Relaxed structures from a DFT study of these cases:
- a single Rh adatom on TiN(111), with a full layer of NH in the places of the next N
- a 2-atom Rh cluster on TiN(111), with a full layer of NH in the places of the next N
- a 3-atom Rh cluster on TiN(111), with a full layer of NH in the places of the next N
- a 4-atom Rh cluster on TiN(111), with a full layer of NH in the places of the next N
- a 5-atom Rh cluster on TiN(111), with a full layer of NH in the places of the next N
- a 6-atom Rh cluster on TiN(111), with a full layer of NH in the places of the next N

They can include metastable forms and reference structures, such as a clean host or a free molecule. Learned potentials proposed many of the starting structures, and made any amorphous part.

A slab (H12N48O12RhTi48, net moment 0.2 μB), relaxed in r2SCAN+rVV10 with the first 48 atoms held:
121
Lattice="10.3475 0 0 -5.1737 8.9612 0 0 0 28.9" pbc="T T F"
O 1.725 0 2
O 6.898 0 2
O -0.862 1.494 2
O 4.311 1.494 2
O 1.725 2.987 2
O 6.898 2.987 2
O -0.862 4.481 2
O 4.311 4.481 2
O -3.449 5.974 2
O 1.725 5.974 2
O -0.862 7.468 2
O 4.311 7.468 2
Ti 3.449 0 2.95
Ti 8.623 0 2.95
Ti 0.862 1.494 2.95
Ti 6.036 1.494 2.95
Ti -1.725 2.987 2.95
Ti 3.449 2.987 2.95
Ti 0.862 4.481 2.95
Ti 6.036 4.481 2.95
Ti -1.725 5.974 2.95
Ti 3.449 5.974 2.95
Ti -4.312 7.468 2.95
Ti 0.862 7.468 2.95
N 0 0 4.17
N 5.174 0 4.17
N 2.587 1.494 4.17
N 7.761 1.494 4.17
N 0 2.987 4.17
N 5.174 2.987 4.17
N -2.587 4.481 4.17
N 2.587 4.481 4.17
N 0 5.974 4.17
N 5.174 5.974 4.17
N -2.587 7.468 4.17
N 2.587 7.468 4.17
Ti 1.725 0 5.389
Ti 6.898 0 5.389
Ti -0.862 1.494 5.389
Ti 4.311 1.494 5.389
Ti 1.725 2.987 5.389
Ti 6.898 2.987 5.389
Ti -0.862 4.481 5.389
Ti 4.311 4.481 5.389
Ti -3.449 5.974 5.389
Ti 1.725 5.974 5.389
Ti -0.862 7.468 5.389
Ti 4.311 7.468 5.389
N 3.453 0.001 6.604
N 0.86 1.497 6.604
N 6.034 1.491 6.604
N -1.721 2.987 6.603
N 3.445 2.994 6.608
N 0.865 4.485 6.613
N 6.035 4.484 6.604
N -1.717 5.974 6.607
N 3.445 5.974 6.613
N 0.865 7.464 6.613
N 6.035 7.464 6.603
N 3.445 8.955 6.607
Ti 0.003 0 7.808
Ti 2.585 1.491 7.808
Ti 7.759 1.496 7.808
Ti 0.002 2.99 7.821
Ti 5.177 2.987 7.808
Ti 2.581 4.49 7.848
Ti 7.759 4.478 7.808
Ti 0.011 5.974 7.847
Ti 5.171 5.974 7.821
Ti -2.588 7.471 7.808
Ti 2.581 7.458 7.847
Ti 0.002 8.959 7.821
N 1.724 0 9.033
N 4.311 1.495 9.032
N 9.484 1.492 9.032
N 6.898 2.987 9.033
N -3.448 5.974 9.032
N 1.71 2.999 9.052
N -0.845 4.474 9.052
N 4.309 4.499 9.052
N 1.725 5.974 9.082
N 4.309 7.449 9.052
N -0.845 7.475 9.052
N 1.71 8.95 9.052
Ti 8.63 0.013 10.224
Ti 3.457 2.975 10.224
Ti -1.739 5.974 10.224
Ti 0.869 1.488 10.264
Ti 6.043 1.499 10.264
Ti 8.615 2.99 10.264
Ti 6.038 4.472 10.264
Ti -4.31 7.477 10.264
Ti -1.733 8.958 10.264
Ti 0.843 4.447 10.361
Ti 3.488 5.974 10.362
Ti 0.843 7.502 10.361
N 0.014 0.01 11.329
N 2.589 1.476 11.329
N 7.762 1.511 11.329
N 5.188 2.977 11.329
N 7.745 4.473 11.329
N -2.603 7.475 11.329
N 5.154 0.034 11.365
N -0.019 2.953 11.365
N 5.213 5.974 11.365
N 2.672 4.333 11.477
N -0.17 5.975 11.477
N 2.671 7.615 11.477
Rh 1.725 5.974 12.175
H 0.029 0.002 12.344
H 2.574 1.468 12.344
H 7.748 1.52 12.344
H 5.203 2.986 12.344
H 2.96 3.833 12.319
H 7.745 4.457 12.344
H -0.746 5.975 12.319
H -2.602 7.492 12.344
H 2.959 8.114 12.319
H 5.136 0.066 12.378
H -0.038 2.922 12.378
H 5.25 5.974 12.378

A slab (H12N48O12RhTi48, net moment 0.7 μB), relaxed in r2SCAN+rVV10 with the first 48 atoms held:
121
Lattice="10.3475 0 0 -5.1737 8.9612 0 0 0 28.9" pbc="T T F"
O 1.725 0 2
O 6.898 0 2
O -0.862 1.494 2
O 4.311 1.494 2
O 1.725 2.987 2
O 6.898 2.987 2
O -0.862 4.481 2
O 4.311 4.481 2
O -3.449 5.974 2
O 1.725 5.974 2
O -0.862 7.468 2
O 4.311 7.468 2
Ti 3.449 0 2.95
Ti 8.623 0 2.95
Ti 0.862 1.494 2.95
Ti 6.036 1.494 2.95
Ti -1.725 2.987 2.95
Ti 3.449 2.987 2.95
Ti 0.862 4.481 2.95
Ti 6.036 4.481 2.95
Ti -1.725 5.974 2.95
Ti 3.449 5.974 2.95
Ti -4.312 7.468 2.95
Ti 0.862 7.468 2.95
N 0 0 4.17
N 5.174 0 4.17
N 2.587 1.494 4.17
N 7.761 1.494 4.17
N 0 2.987 4.17
N 5.174 2.987 4.17
N -2.587 4.481 4.17
N 2.587 4.481 4.17
N 0 5.974 4.17
N 5.174 5.974 4.17
N -2.587 7.468 4.17
N 2.587 7.468 4.17
Ti 1.725 0 5.389
Ti 6.898 0 5.389
Ti -0.862 1.494 5.389
Ti 4.311 1.494 5.389
Ti 1.725 2.987 5.389
Ti 6.898 2.987 5.389
Ti -0.862 4.481 5.389
Ti 4.311 4.481 5.389
Ti -3.449 5.974 5.389
Ti 1.725 5.974 5.389
Ti -0.862 7.468 5.389
Ti 4.311 7.468 5.389
N 0.859 1.488 6.607
N 6.039 1.495 6.603
N 3.446 2.989 6.604
N 8.62 2.985 6.603
N 0.866 4.479 6.604
N 6.032 4.487 6.607
N -1.725 5.978 6.603
N 3.451 5.978 6.613
N 0.869 7.468 6.607
N 6.032 7.468 6.613
N -1.725 8.958 6.604
N 3.451 8.958 6.613
Ti 5.174 0.004 7.809
Ti 2.59 1.492 7.809
Ti 7.76 1.494 7.823
Ti -0.003 2.989 7.809
Ti 5.171 2.986 7.809
Ti -2.584 4.483 7.809
Ti 2.587 4.48 7.823
Ti 0 5.971 7.809
Ti 5.168 5.984 7.848
Ti -2.586 7.468 7.823
Ti 2.598 7.468 7.848
Ti 5.168 8.952 7.848
N 4.312 1.494 9.035
N 1.724 2.986 9.034
N 6.897 2.989 9.034
N -0.862 4.481 9.035
N -0.861 7.468 9.034
N 6.915 0.007 9.053
N 9.471 1.482 9.053
N 4.297 4.492 9.052
N -3.452 5.992 9.053
N 1.741 5.968 9.052
N 4.311 7.468 9.088
N -3.452 8.943 9.053
Ti 0.873 1.512 10.222
Ti 6.047 4.462 10.221
Ti 0.84 7.468 10.221
Ti 3.447 0.009 10.266
Ti 6.029 1.488 10.266
Ti -1.716 2.99 10.266
Ti 3.458 2.984 10.266
Ti 0.855 4.487 10.266
Ti -1.726 5.965 10.266
Ti 8.604 0.032 10.351
Ti 3.43 5.942 10.351
Ti -4.275 7.468 10.351
N 5.159 0.005 11.332
N 2.599 1.504 11.332
N 0.003 3.003 11.332
N 5.177 2.972 11.332
N -2.575 4.47 11.332
N -0.015 5.969 11.332
N 7.744 1.522 11.367
N 2.57 4.452 11.366
N -2.554 7.468 11.367
N 0.081 0.14 11.476
N 5.253 5.835 11.475
N 2.427 7.467 11.476
Rh 4.312 7.468 12.199
H 5.155 0.022 12.347
H 0.374 0.647 12.311
H 2.615 1.501 12.347
H -0.008 3.015 12.347
H 5.166 2.961 12.347
H -2.559 4.475 12.347
H 5.545 5.328 12.311
H -0.019 5.954 12.347
H 1.841 7.467 12.311
H 7.722 1.562 12.379
H 2.548 4.414 12.379
H -2.509 7.469 12.379

A slab (H12N48O12RhTi48), relaxed in r2SCAN+rVV10 with the first 48 atoms held:
121
Lattice="10.3475 0 0 -5.1737 8.9612 0 0 0 28.9" pbc="T T F"
O 1.725 0 2
O 6.898 0 2
O -0.862 1.494 2
O 4.311 1.494 2
O 1.725 2.987 2
O 6.898 2.987 2
O -0.862 4.481 2
O 4.311 4.481 2
O -3.449 5.974 2
O 1.725 5.974 2
O -0.862 7.468 2
O 4.311 7.468 2
Ti 3.449 0 2.95
Ti 8.623 0 2.95
Ti 0.862 1.494 2.95
Ti 6.036 1.494 2.95
Ti -1.725 2.987 2.95
Ti 3.449 2.987 2.95
Ti 0.862 4.481 2.95
Ti 6.036 4.481 2.95
Ti -1.725 5.974 2.95
Ti 3.449 5.974 2.95
Ti -4.312 7.468 2.95
Ti 0.862 7.468 2.95
N 0 0 4.17
N 5.174 0 4.17
N 2.587 1.494 4.17
N 7.761 1.494 4.17
N 0 2.987 4.17
N 5.174 2.987 4.17
N -2.587 4.481 4.17
N 2.587 4.481 4.17
N 0 5.974 4.17
N 5.174 5.974 4.17
N -2.587 7.468 4.17
N 2.587 7.468 4.17
Ti 1.725 0 5.389
Ti 6.898 0 5.389
Ti -0.862 1.494 5.389
Ti 4.311 1.494 5.389
Ti 1.725 2.987 5.389
Ti 6.898 2.987 5.389
Ti -0.862 4.481 5.389
Ti 4.311 4.481 5.389
Ti -3.449 5.974 5.389
Ti 1.725 5.974 5.389
Ti -0.862 7.468 5.389
Ti 4.311 7.468 5.389
N 8.621 0.005 6.604
N 0.861 1.498 6.604
N 6.04 1.492 6.604
N -1.72 2.998 6.609
N 3.448 2.986 6.6
N 0.859 4.481 6.612
N 6.04 4.482 6.605
N -1.724 5.973 6.615
N 3.443 5.973 6.605
N -4.312 7.469 6.602
N 0.859 7.462 6.612
N -1.722 8.954 6.606
Ti 5.182 0.006 7.811
Ti 2.596 1.486 7.804
Ti 7.772 1.511 7.805
Ti -0.007 2.99 7.835
Ti 5.173 2.981 7.814
Ti -2.586 4.479 7.84
Ti 2.593 4.47 7.816
Ti -0.005 5.965 7.841
Ti 5.164 5.977 7.797
Ti -2.601 7.472 7.822
Ti 2.59 7.481 7.813
Ti 5.169 8.959 7.819
N 1.72 0.01 9.037
N 4.307 1.491 9.037
N 9.466 1.503 9.046
N 1.72 3.009 9.038
N 6.907 2.974 9.045
N 4.319 4.481 9.034
N 1.728 5.971 9.036
N 4.313 7.469 9.036
N 1.722 8.953 9.034
N -0.87 4.482 9.09
N -3.421 5.978 9.056
N -0.871 7.453 9.057
Ti 0.869 1.488 10.212
Ti 6.011 4.49 10.228
Ti 3.444 0.005 10.259
Ti 8.623 0.004 10.276
Ti 6.02 1.49 10.264
Ti 3.449 2.983 10.268
Ti 8.586 2.971 10.334
Ti 3.458 5.988 10.253
Ti 0.832 7.422 10.35
Ti 6.032 7.472 10.262
Ti 0.889 4.52 10.356
Ti -1.702 5.982 10.383
N 0.004 0.014 11.328
N 5.163 0.026 11.336
N 2.574 1.499 11.327
N 5.153 2.981 11.329
N 5.173 5.977 11.332
N -2.609 7.495 11.345
N 2.623 7.481 11.335
N 7.745 1.473 11.364
N 0.01 2.968 11.424
N 2.622 4.479 11.352
N 0.141 6.063 11.38
N 7.628 4.388 11.466
H 2.603 1.473 12.341
H 0.278 2.481 12.28
H 5.159 2.957 12.344
H 7.048 4.402 12.304
H 5.152 5.99 12.346
H 2.576 7.41 12.346
H -5.159 8.936 12.342
H -0.03 8.907 12.347
H 7.699 1.441 12.377
H 2.642 4.512 12.365
Rh -0.861 4.685 12.369
H -2.575 7.459 12.358
H -1.438 5.842 13.267

A slab (H12N48O12RhTi48), relaxed in RPBE with the first 48 atoms held:
121
Lattice="10.3475 0 0 -5.1737 8.9612 0 0 0 28.9" pbc="T T F"
O 1.725 0 2
O 6.898 0 2
O -0.862 1.494 2
O 4.311 1.494 2
O 1.725 2.987 2
O 6.898 2.987 2
O -0.862 4.481 2
O 4.311 4.481 2
O -3.449 5.974 2
O 1.725 5.974 2
O -0.862 7.468 2
O 4.311 7.468 2
Ti 3.449 0 2.95
Ti 8.623 0 2.95
Ti 0.862 1.494 2.95
Ti 6.036 1.494 2.95
Ti -1.725 2.987 2.95
Ti 3.449 2.987 2.95
Ti 0.862 4.481 2.95
Ti 6.036 4.481 2.95
Ti -1.725 5.974 2.95
Ti 3.449 5.974 2.95
Ti -4.312 7.468 2.95
Ti 0.862 7.468 2.95
N 0 0 4.17
N 5.174 0 4.17
N 2.587 1.494 4.17
N 7.761 1.494 4.17
N 0 2.987 4.17
N 5.174 2.987 4.17
N -2.587 4.481 4.17
N 2.587 4.481 4.17
N 0 5.974 4.17
N 5.174 5.974 4.17
N -2.587 7.468 4.17
N 2.587 7.468 4.17
Ti 1.725 0 5.389
Ti 6.898 0 5.389
Ti -0.862 1.494 5.389
Ti 4.311 1.494 5.389
Ti 1.725 2.987 5.389
Ti 6.898 2.987 5.389
Ti -0.862 4.481 5.389
Ti 4.311 4.481 5.389
Ti -3.449 5.974 5.389
Ti 1.725 5.974 5.389
Ti -0.862 7.468 5.389
Ti 4.311 7.468 5.389
N 3.452 0.003 6.637
N 0.859 1.494 6.637
N 6.032 1.493 6.637
N -1.722 2.984 6.637
N 3.445 2.994 6.641
N 0.864 4.483 6.646
N 6.037 4.485 6.637
N -1.716 5.974 6.641
N 3.447 5.974 6.646
N -4.31 7.464 6.637
N 0.864 7.466 6.646
N 3.445 8.954 6.641
Ti 2.583 1.496 7.868
Ti 7.757 1.492 7.868
Ti 0.001 2.988 7.878
Ti 5.174 2.991 7.868
Ti -2.583 4.479 7.868
Ti 2.58 4.492 7.905
Ti 0.013 5.974 7.905
Ti 5.172 5.974 7.878
Ti -2.583 7.47 7.868
Ti 2.58 7.456 7.905
Ti 0.001 8.96 7.878
Ti 5.174 8.957 7.868
N 1.725 0 9.109
N 4.31 1.496 9.108
N 9.484 1.491 9.108
N 1.71 3 9.129
N 6.898 2.987 9.109
N -0.844 4.475 9.129
N 4.307 4.5 9.129
N -3.446 5.974 9.108
N 4.307 7.449 9.129
N -0.844 7.474 9.129
N 1.71 8.948 9.129
N 1.724 5.974 9.162
Ti 8.629 0.01 10.319
Ti 3.455 2.977 10.319
Ti -1.736 5.974 10.319
Ti 3.44 0 10.36
Ti 0.867 1.486 10.36
Ti 6.04 1.502 10.36
Ti 8.614 2.987 10.36
Ti 0.84 4.442 10.442
Ti 6.041 4.473 10.36
Ti 3.494 5.974 10.443
Ti -4.307 7.476 10.36
Ti 0.84 7.507 10.442
N 0.015 0.011 11.452
N 5.155 0.032 11.487
N 2.589 1.475 11.452
N 7.762 1.513 11.452
N -0.018 2.955 11.487
N 5.189 2.976 11.452
N 7.743 4.473 11.452
N 5.21 5.974 11.487
N -2.604 7.476 11.452
N 2.671 4.335 11.618
N -0.168 5.974 11.618
N 2.671 7.613 11.618
Rh 1.724 5.975 12.332
H 5.135 0.068 12.505
H 2.571 1.472 12.472
H 7.744 1.516 12.472
H -0.039 2.919 12.505
H 5.201 2.99 12.472
H 2.958 3.839 12.468
H 7.749 4.455 12.472
H -0.742 5.974 12.468
H 5.253 5.974 12.505
H -2.598 7.493 12.472
H 2.958 8.11 12.467
H -5.146 8.958 12.472

A slab (H12N48O12RhTi48), relaxed in PBEsol with the first 48 atoms held:
121
Lattice="10.3475 0 0 -5.1737 8.9612 0 0 0 28.9" pbc="T T F"
O 1.725 0 2
O 6.898 0 2
O -0.862 1.494 2
O 4.311 1.494 2
O 1.725 2.987 2
O 6.898 2.987 2
O -0.862 4.481 2
O 4.311 4.481 2
O -3.449 5.974 2
O 1.725 5.974 2
O -0.862 7.468 2
O 4.311 7.468 2
Ti 3.449 0 2.95
Ti 8.623 0 2.95
Ti 0.862 1.494 2.95
Ti 6.036 1.494 2.95
Ti -1.725 2.987 2.95
Ti 3.449 2.987 2.95
Ti 0.862 4.481 2.95
Ti 6.036 4.481 2.95
Ti -1.725 5.974 2.95
Ti 3.449 5.974 2.95
Ti -4.312 7.468 2.95
Ti 0.862 7.468 2.95
N 0 0 4.17
N 5.174 0 4.17
N 2.587 1.494 4.17
N 7.761 1.494 4.17
N 0 2.987 4.17
N 5.174 2.987 4.17
N -2.587 4.481 4.17
N 2.587 4.481 4.17
N 0 5.974 4.17
N 5.174 5.974 4.17
N -2.587 7.468 4.17
N 2.587 7.468 4.17
Ti 1.725 0 5.389
Ti 6.898 0 5.389
Ti -0.862 1.494 5.389
Ti 4.311 1.494 5.389
Ti 1.725 2.987 5.389
Ti 6.898 2.987 5.389
Ti -0.862 4.481 5.389
Ti 4.311 4.481 5.389
Ti -3.449 5.974 5.389
Ti 1.725 5.974 5.389
Ti -0.862 7.468 5.389
Ti 4.311 7.468 5.389
N 3.452 0.003 6.591
N 0.859 1.495 6.591
N 6.032 1.493 6.591
N -1.722 2.985 6.591
N 3.445 2.994 6.594
N 0.864 4.483 6.598
N 6.037 4.484 6.591
N -1.717 5.974 6.594
N 3.446 5.974 6.598
N 0.864 7.465 6.598
N 6.037 7.464 6.591
N 3.445 8.955 6.594
Ti 2.583 1.495 7.791
Ti 7.757 1.492 7.791
Ti 0.001 2.989 7.799
Ti 5.175 2.991 7.791
Ti -2.584 4.478 7.791
Ti 2.58 4.492 7.824
Ti 0.013 5.974 7.824
Ti 5.172 5.974 7.799
Ti -2.584 7.47 7.791
Ti 2.58 7.456 7.824
Ti 0.001 8.96 7.799
Ti 5.174 8.958 7.791
N 1.725 0 9.003
N 4.31 1.497 9.003
N 9.483 1.49 9.003
N 1.71 2.997 9.02
N 6.898 2.987 9.003
N -0.846 4.473 9.02
N 4.31 4.499 9.02
N -3.445 5.974 9.003
N 1.724 5.974 9.041
N 4.31 7.45 9.02
N -0.846 7.476 9.02
N 1.71 8.951 9.02
Ti 3.44 0.002 10.22
Ti 8.628 0.009 10.187
Ti 0.866 1.485 10.22
Ti 6.039 1.503 10.22
Ti 3.454 2.978 10.187
Ti 8.613 2.986 10.22
Ti 6.042 4.473 10.22
Ti -1.735 5.974 10.187
Ti -4.305 7.475 10.22
Ti 0.836 4.435 10.293
Ti 3.502 5.974 10.293
Ti 0.836 7.514 10.292
N 0.013 0.008 11.291
N 5.154 0.034 11.32
N 2.587 1.479 11.291
N 7.761 1.509 11.291
N -0.02 2.953 11.32
N 5.186 2.979 11.291
N 7.747 4.474 11.291
N 5.213 5.974 11.32
N -2.6 7.475 11.291
N 2.665 4.345 11.444
N -0.157 5.975 11.444
N 2.665 7.604 11.444
Rh 1.724 5.974 12.091
H 5.143 0.053 12.342
H 2.569 1.468 12.314
H 7.743 1.52 12.314
H -0.031 2.935 12.342
H 5.205 2.99 12.314
H 2.965 3.825 12.282
H 7.747 4.452 12.314
H -0.758 5.974 12.282
H 5.235 5.974 12.342
H -2.6 7.496 12.314
H 2.965 8.123 12.283
H -5.143 8.959 12.314

A slab (H12N48O12Rh2Ti48), relaxed in r2SCAN+rVV10 with the first 48 atoms held:
122
Lattice="10.3475 0 0 -5.1737 8.9612 0 0 0 28.9" pbc="T T F"
O 1.725 0 2
O 6.898 0 2
O -0.862 1.494 2
O 4.311 1.494 2
O 1.725 2.987 2
O 6.898 2.987 2
O -0.862 4.481 2
O 4.311 4.481 2
O -3.449 5.974 2
O 1.725 5.974 2
O -0.862 7.468 2
O 4.311 7.468 2
Ti 3.449 0 2.95
Ti 8.623 0 2.95
Ti 0.862 1.494 2.95
Ti 6.036 1.494 2.95
Ti -1.725 2.987 2.95
Ti 3.449 2.987 2.95
Ti 0.862 4.481 2.95
Ti 6.036 4.481 2.95
Ti -1.725 5.974 2.95
Ti 3.449 5.974 2.95
Ti -4.312 7.468 2.95
Ti 0.862 7.468 2.95
N 0 0 4.17
N 5.174 0 4.17
N 2.587 1.494 4.17
N 7.761 1.494 4.17
N 0 2.987 4.17
N 5.174 2.987 4.17
N -2.587 4.481 4.17
N 2.587 4.481 4.17
N 0 5.974 4.17
N 5.174 5.974 4.17
N -2.587 7.468 4.17
N 2.587 7.468 4.17
Ti 1.725 0 5.389
Ti 6.898 0 5.389
Ti -0.862 1.494 5.389
Ti 4.311 1.494 5.389
Ti 1.725 2.987 5.389
Ti 6.898 2.987 5.389
Ti -0.862 4.481 5.389
Ti 4.311 4.481 5.389
Ti -3.449 5.974 5.389
Ti 1.725 5.974 5.389
Ti -0.862 7.468 5.389
Ti 4.311 7.468 5.389
N 0.856 1.489 6.611
N 6.035 1.49 6.604
N 3.444 2.987 6.604
N 8.617 2.985 6.602
N 0.863 4.483 6.602
N 6.029 4.485 6.609
N -1.726 5.977 6.601
N 3.454 5.979 6.616
N 0.87 7.469 6.606
N 6.035 7.468 6.616
N -1.726 8.959 6.604
N 3.454 8.957 6.616
Ti 2.586 1.488 7.814
Ti 7.757 1.494 7.815
Ti -0.011 2.997 7.806
Ti 5.165 2.98 7.807
Ti 2.586 4.481 7.814
Ti 7.758 4.482 7.805
Ti -0.001 5.977 7.814
Ti -2.58 7.467 7.823
Ti 2.59 7.467 7.841
Ti -0.004 8.958 7.822
Ti 5.169 5.989 7.857
Ti 5.169 8.942 7.859
N 4.311 1.496 9.033
N 9.466 1.49 9.041
N 1.721 2.989 9.029
N 6.893 2.986 9.032
N -0.867 4.481 9.026
N 4.293 4.483 9.046
N 1.744 5.97 9.048
N -0.853 7.469 9.037
N 6.917 0.004 9.05
N -3.461 5.999 9.062
N 4.341 7.467 9.112
N -3.456 8.933 9.07
Ti 3.451 0.028 10.242
Ti 0.868 1.527 10.221
Ti 6.048 4.452 10.225
Ti -1.722 5.933 10.203
Ti 0.846 7.465 10.236
Ti 8.617 0.037 10.341
Ti 6.025 1.479 10.267
Ti -1.729 2.999 10.277
Ti 3.446 2.974 10.281
Ti 0.856 4.492 10.255
Ti 3.449 5.938 10.346
Ti -4.227 7.467 10.405
N 2.576 1.517 11.328
N -0.006 3.029 11.325
N 5.169 2.952 11.328
N 7.759 4.468 11.329
N -0.009 5.981 11.339
N 0.001 8.955 11.336
N 7.738 1.518 11.36
N 2.563 4.46 11.36
N -0.018 0.235 11.463
N 5.172 5.76 11.469
N -2.49 7.489 11.506
N 2.52 7.463 11.453
H -1.657 7.138 12.004
H 0.301 0.704 12.319
H 2.533 1.358 12.335
H -0.011 3.015 12.34
H 5.16 2.966 12.343
H -2.6 4.595 12.339
H 5.498 5.308 12.327
H 0.029 5.864 12.349
H 1.945 7.468 12.295
Rh 4.451 7.477 12.253
H 5.131 0.029 12.351
H 7.725 1.568 12.373
H 2.547 4.404 12.372
Rh -3.593 7.65 13.135

A slab (H12N48O12Rh2Ti48, net moment 1.6 μB), relaxed in r2SCAN+rVV10 with the first 48 atoms held:
122
Lattice="10.3475 0 0 -5.1737 8.9612 0 0 0 28.9" pbc="T T F"
O 1.725 0 2
O 6.898 0 2
O -0.862 1.494 2
O 4.311 1.494 2
O 1.725 2.987 2
O 6.898 2.987 2
O -0.862 4.481 2
O 4.311 4.481 2
O -3.449 5.974 2
O 1.725 5.974 2
O -0.862 7.468 2
O 4.311 7.468 2
Ti 3.449 0 2.95
Ti 8.623 0 2.95
Ti 0.862 1.494 2.95
Ti 6.036 1.494 2.95
Ti -1.725 2.987 2.95
Ti 3.449 2.987 2.95
Ti 0.862 4.481 2.95
Ti 6.036 4.481 2.95
Ti -1.725 5.974 2.95
Ti 3.449 5.974 2.95
Ti -4.312 7.468 2.95
Ti 0.862 7.468 2.95
N 0 0 4.17
N 5.174 0 4.17
N 2.587 1.494 4.17
N 7.761 1.494 4.17
N 0 2.987 4.17
N 5.174 2.987 4.17
N -2.587 4.481 4.17
N 2.587 4.481 4.17
N 0 5.974 4.17
N 5.174 5.974 4.17
N -2.587 7.468 4.17
N 2.587 7.468 4.17
Ti 1.725 0 5.389
Ti 6.898 0 5.389
Ti -0.862 1.494 5.389
Ti 4.311 1.494 5.389
Ti 1.725 2.987 5.389
Ti 6.898 2.987 5.389
Ti -0.862 4.481 5.389
Ti 4.311 4.481 5.389
Ti -3.449 5.974 5.389
Ti 1.725 5.974 5.389
Ti -0.862 7.468 5.389
Ti 4.311 7.468 5.389
N 3.45 0.004 6.603
N 0.865 1.494 6.603
N 6.033 1.498 6.61
N 3.451 2.99 6.612
N 8.619 2.988 6.603
N 0.867 4.481 6.606
N 6.032 4.48 6.612
N -1.726 5.972 6.603
N 3.45 5.972 6.613
N 0.864 7.468 6.604
N 6.033 7.464 6.606
N 3.447 8.96 6.604
Ti -0.002 0.008 7.803
Ti 2.588 1.492 7.823
Ti 7.769 1.493 7.815
Ti -0.003 2.985 7.805
Ti 5.167 2.998 7.845
Ti -2.586 4.479 7.823
Ti 2.593 4.478 7.838
Ti -0.006 5.98 7.803
Ti 5.172 5.967 7.838
Ti -2.584 7.469 7.804
Ti 2.582 7.475 7.82
Ti -0.004 8.953 7.815
N 6.894 0.008 9.044
N 4.298 1.503 9.049
N 9.48 1.489 9.041
N 1.728 2.975 9.041
N 6.897 3.003 9.049
N -0.859 4.479 9.036
N -3.441 5.965 9.041
N 1.74 5.98 9.046
N -0.856 7.47 9.041
N 4.299 7.457 9.046
N -3.45 8.957 9.036
N 4.309 4.484 9.088
Ti 6.04 1.487 10.23
Ti 0.831 4.478 10.226
Ti -4.294 7.494 10.226
Ti 3.463 0.009 10.281
Ti 0.841 1.497 10.267
Ti 3.417 2.973 10.338
Ti 8.608 2.98 10.281
Ti 6.063 4.501 10.338
Ti -1.718 5.993 10.268
Ti 3.452 5.968 10.33
Ti 0.88 7.459 10.29
Ti 3.447 8.941 10.29
N 0.001 0.002 11.337
N 5.177 0.009 11.336
N 7.751 1.495 11.336
N -0.023 2.979 11.332
N -0.003 5.974 11.337
N -2.569 7.484 11.332
N 2.571 1.477 11.36
N 5.187 2.964 11.424
N 2.437 4.417 11.435
N -2.565 4.486 11.36
N 5.303 6.072 11.435
N 2.582 7.475 11.355
H 7.784 1.434 12.349
H 5.45 2.51 12.298
H -0.004 2.983 12.347
H 1.9 4.508 12.31
H 5.494 6.582 12.31
H -2.581 7.47 12.347
H 0.04 8.912 12.349
H 2.53 1.464 12.374
H -2.533 4.516 12.374
Rh 4.212 4.653 12.402
H 0.03 5.974 12.354
H 2.699 7.273 12.378
H 5.16 8.936 12.354
Rh 3.452 5.968 14.175
